Relaxed structures: Cmcm InBr(010) on F-43m ZnTe(110)

4 cells of InBr(010) on 3 of ZnTe(110), with [10-1] along [001]; the film is strained by +1.0% and −4.8% in the plane and +1.9% along its normal. The learned potential PET-MAD placed the film on the substrate, for up to three pairs of terminations. DFT then relaxed up to 6 Å on each side of the interface, with the rest of the substrate held and the rest of the film rigid, and the same atoms of each slab alone.

The interface (32 Br, 32 In, 27 Te and 27 Zn atoms), relaxed in r2SCAN+rVV10:
118
Lattice="0 6.0853 0 -12.909 0 0 0 0 56" pbc="T T F"
Te -10.761 4.4 6.655
Te -6.458 4.4 6.655
Te -2.155 4.4 6.655
Zn -8.611 5.62 7.383
Zn -4.308 5.62 7.383
Zn -0.005 5.62 7.383
Zn -10.759 3.059 8.916
Zn -6.456 3.059 8.916
Zn -2.153 3.059 8.916
Te -8.609 1.528 9.021
Te -4.306 1.528 9.021
Te -0.003 1.528 9.021
Te -10.757 4.547 11.124
Te -6.454 4.547 11.124
Te -2.151 4.547 11.124
Zn -8.605 6.075 11.168
Zn -4.302 6.075 11.168
Zn 0.001 6.075 11.168
Te -8.606 1.521 13.29
Te -4.303 1.521 13.29
Te 0 1.521 13.29
Zn -10.758 3.043 13.29
Zn -6.455 3.043 13.29
Zn -2.151 3.043 13.29
Zn -8.606 0 15.442
Zn -4.303 0 15.442
Zn 0 0 15.442
Te -10.758 4.564 15.442
Te -6.455 4.564 15.442
Te -2.151 4.564 15.442
Te -8.606 1.521 17.593
Te -4.303 1.521 17.593
Te 0 1.521 17.593
Zn -10.758 3.043 17.593
Zn -6.455 3.043 17.593
Zn -2.151 3.043 17.593
Zn -4.296 0.004 19.738
Te -10.759 4.563 19.732
Te -6.45 4.57 19.73
Te -2.147 4.561 19.744
Zn -8.606 6.079 19.738
Zn 0.001 0.004 19.76
Te -12.892 1.493 21.937
Te -8.6 1.514 21.882
Te -4.31 1.583 21.865
Zn -10.754 3.033 21.874
Zn -6.501 3.095 21.908
Zn -2.095 3.053 21.913
Zn -4.296 5.716 23.543
Zn -8.691 5.967 23.924
Zn -12.843 5.957 24.02
Te -10.756 4.4 24.087
Te -6.486 4.49 24.121
Te -2.124 4.479 24.107
Br -8.898 1.267 26.106
In -5.881 1.897 26.094
In -0.059 0.851 26.555
In -3.376 3.706 27.073
In -9.826 4.176 27.187
Br -0.218 3.505 27.393
Br -2.685 0.531 27.477
Br -6.732 4.169 27.801
Br -12.155 0.423 29.195
In -8.797 0.235 29.59
Br -5.741 1.037 29.777
Br -3.103 3.802 30.088
Br -9.585 3.048 30.237
In -12.566 3.545 30.452
In -2.854 0.724 30.587
In -6.184 3.823 30.661
In -7.759 2.299 33.132
In -1.305 2.299 33.132
In -10.986 5.342 33.132
In -4.532 5.342 33.132
Br -10.981 2.302 33.792
Br -4.526 2.302 33.792
Br -7.754 5.345 33.792
Br -1.299 5.345 33.792
Br -7.754 2.305 36.154
Br -1.3 2.305 36.154
Br -10.982 5.347 36.154
Br -4.527 5.347 36.154
In -10.99 2.305 36.816
In -4.535 2.305 36.816
In -7.763 5.347 36.816
In -1.308 5.347 36.816
In -12.6 0.778 39.355
In -6.146 0.778 39.355
In -9.373 3.82 39.355
In -2.918 3.82 39.355
Br -9.367 0.781 40.015
Br -2.913 0.781 40.015
Br -12.594 3.824 40.015
Br -6.14 3.824 40.015
Br -12.595 0.783 42.377
Br -6.141 0.783 42.377
Br -9.368 3.826 42.377
Br -2.913 3.826 42.377
In -9.376 0.783 43.04
In -2.922 0.783 43.04
In -12.604 3.826 43.04
In -6.149 3.826 43.04
In -7.766 2.302 45.604
In -1.312 2.302 45.604
In -10.993 5.345 45.604
In -4.539 5.345 45.604
Br -10.974 2.315 46.278
Br -4.52 2.315 46.278
Br -7.747 5.358 46.278
Br -1.292 5.358 46.278
Br -7.743 2.303 48.614
Br -1.288 2.303 48.614
Br -10.97 5.346 48.614
Br -4.516 5.346 48.614
In -10.979 2.298 49.313
In -4.525 2.298 49.313
In -7.752 5.341 49.313
In -1.298 5.341 49.313

The strained slab of Cmcm InBr(010) alone (32 Br and 32 In atoms), relaxed in r2SCAN+rVV10:
64
Lattice="0 6.0853 0 -12.909 0 0 0 0 35.84" pbc="T T F"
In -12.481 0.786 6.699
In -6.022 0.792 6.699
In -9.497 3.813 6.695
In -3.045 3.795 6.699
Br -9.065 0.768 7.375
Br -2.614 0.751 7.381
Br -0.003 3.84 7.372
Br -6.452 3.853 7.378
Br -12.373 0.816 9.71
Br -5.918 0.825 9.706
Br -9.611 3.789 9.707
Br -3.158 3.776 9.708
In -9.325 0.764 10.373
In -2.872 0.75 10.38
In -12.658 3.83 10.377
In -6.199 3.835 10.381
In -7.77 2.298 12.964
In -1.316 2.298 12.964
In -10.997 5.34 12.964
In -4.543 5.34 12.964
Br -10.992 2.301 13.624
Br -4.537 2.301 13.624
Br -7.764 5.344 13.624
Br -1.31 5.344 13.624
Br -7.765 2.303 15.986
Br -1.311 2.303 15.986
Br -10.992 5.346 15.986
Br -4.538 5.346 15.986
In -11.001 2.303 16.648
In -4.546 2.303 16.648
In -7.774 5.346 16.648
In -1.319 5.346 16.648
In -12.611 0.776 19.188
In -6.157 0.776 19.188
In -9.384 3.819 19.188
In -2.929 3.819 19.188
Br -9.378 0.78 19.847
Br -2.924 0.78 19.847
Br -12.605 3.822 19.847
Br -6.151 3.822 19.847
Br -12.606 0.782 22.209
Br -6.152 0.782 22.209
Br -9.379 3.824 22.209
Br -2.924 3.824 22.209
In -9.387 0.782 22.872
In -2.933 0.782 22.872
In -12.614 3.825 22.872
In -6.16 3.825 22.872
In -7.777 2.301 25.436
In -1.323 2.301 25.436
In -11.004 5.344 25.436
In -4.55 5.344 25.436
Br -10.985 2.314 26.11
Br -4.531 2.314 26.11
Br -7.758 5.356 26.11
Br -1.303 5.356 26.11
Br -7.754 2.302 28.446
Br -1.299 2.302 28.446
Br -10.981 5.345 28.446
Br -4.527 5.345 28.446
In -10.99 2.297 29.145
In -4.536 2.297 29.145
In -7.763 5.34 29.145
In -1.309 5.34 29.145
